Relaxed point defects in Y4GaN3 (P63/mmc)

Each is one defect in a periodic cell, named by the atoms that it adds and removes. Nearby atoms may have rearranged, and its site needn't be the most stable one. Unless it was free, the lattice is the bulk crystal's, which may come from another functional.

One N vacancy (Ga14N41Y56), relaxed in r2SCAN:
111
Lattice="-8.709 -3.0169 0 6.9672 -6.0337 0 0 0 26.1745" pbc="T T T"
N 3.486 -6.04 0.004
N -5.221 -3.011 0.004
N -1.748 -3.016 0.004
N 1.742 -3.017 0.009
Y -1.742 -7.039 1.338
Y 1.742 -7.049 1.39
Y -6.954 -4.028 1.391
Y -3.475 -4.017 1.39
Y -0.002 -4.008 1.391
Y 3.472 -4.031 1.391
Y -1.75 -1.001 1.39
N 0.022 -8.057 2.838
N -1.743 -5.003 2.838
N 5.204 -5.041 2.838
N -5.244 -5.029 2.897
N 1.751 -5.011 2.897
N -3.484 -2.011 2.931
N 0.01 -2.027 2.897
Y -1.741 -9.028 4.083
Y -3.465 -6.046 4.083
Y -0.02 -6.044 4.083
Y 3.469 -6.029 4.204
Y -5.222 -3.032 4.204
Y -1.731 -3.007 4.204
Y 1.742 -3.017 4.234
Ga -1.742 -7.039 6.549
Ga 1.405 -6.99 6.549
Ga -0.127 -4.36 6.549
Ga -3.358 -4.339 6.549
Ga 3.84 -3.964 6.549
Ga -7.196 -3.743 6.549
Ga -1.531 -0.739 6.549
Y 3.47 -6.028 8.888
Y -5.223 -3.031 8.888
Y -1.73 -3.008 8.888
Y 1.742 -3.017 8.854
Y -1.739 -9.026 9.013
Y -3.464 -6.048 9.013
Y -0.022 -6.044 9.013
N -5.244 -5.028 10.206
N 1.751 -5.012 10.206
N -3.484 -2.011 10.175
N 0.009 -2.027 10.206
N 0.024 -8.055 10.262
N -1.745 -5.002 10.262
N 5.205 -5.043 10.262
Y 1.746 -7.045 11.693
Y -6.953 -4.037 11.697
Y -3.481 -4.017 11.693
Y 0.005 -4.004 11.697
Y 3.464 -4.027 11.697
Y -1.748 -1.006 11.693
Y -1.742 -7.039 11.763
N -1.744 -9.046 13.112
N -3.478 -6.034 13.112
N -0.003 -6.038 13.112
N 3.496 -6.037 13.104
N -5.229 -3.004 13.104
N -1.751 -3.026 13.104
N 1.742 -3.017 13.092
Y -3.484 -2.011 14.449
Y 0.051 -8.074 14.461
Y -5.197 -5.052 14.472
Y 5.175 -5.058 14.461
Y -1.742 -4.969 14.461
Y 1.707 -5.041 14.472
Y 0.006 -1.974 14.472
N 1.711 -7.018 15.972
N -3.487 -4.06 15.972
N -0.008 -4.054 15.959
N -6.991 -4 15.959
N 3.515 -4.013 15.959
N -1.708 -0.989 15.972
Y 3.499 -6.045 17.2
Y -5.223 -2.998 17.2
Y -1.759 -3.024 17.2
Y 1.742 -3.017 17.156
Y -3.608 -5.997 17.461
Y 0.094 -5.944 17.461
Y 0.031 -0.126 17.461
Ga 0.335 -8.119 19.649
Ga 4.994 -5.281 19.649
Ga -5.668 -4.825 19.627
Ga -1.845 -4.701 19.649
Ga 2.139 -4.747 19.627
Ga 0.045 -2.496 19.627
Ga -3.484 -2.011 19.627
Y -3.509 -6.046 21.947
Y 0.002 -6.006 21.947
Y -8.686 -3.033 21.947
Y 3.465 -6.05 22.07
Y -5.202 -3.025 22.07
Y -1.747 -2.993 22.07
Y 1.742 -3.017 22.106
N -1.742 -7.039 23.208
N 1.717 -7.03 23.308
N -6.978 -4.01 23.32
N -3.479 -4.049 23.308
N -0.005 -4.038 23.32
N 3.499 -4.019 23.32
N -1.721 -0.989 23.308
Y -0.003 -8.043 24.773
Y -5.211 -5.036 24.81
Y -1.742 -5.031 24.773
Y 1.728 -5.036 24.81
Y 5.228 -5.027 24.773
Y -3.484 -2.011 24.824
Y 0 -1.995 24.81
N -3.481 -6.032 26.169
N 0 -6.037 26.169
N 6.965 -6.033 26.169
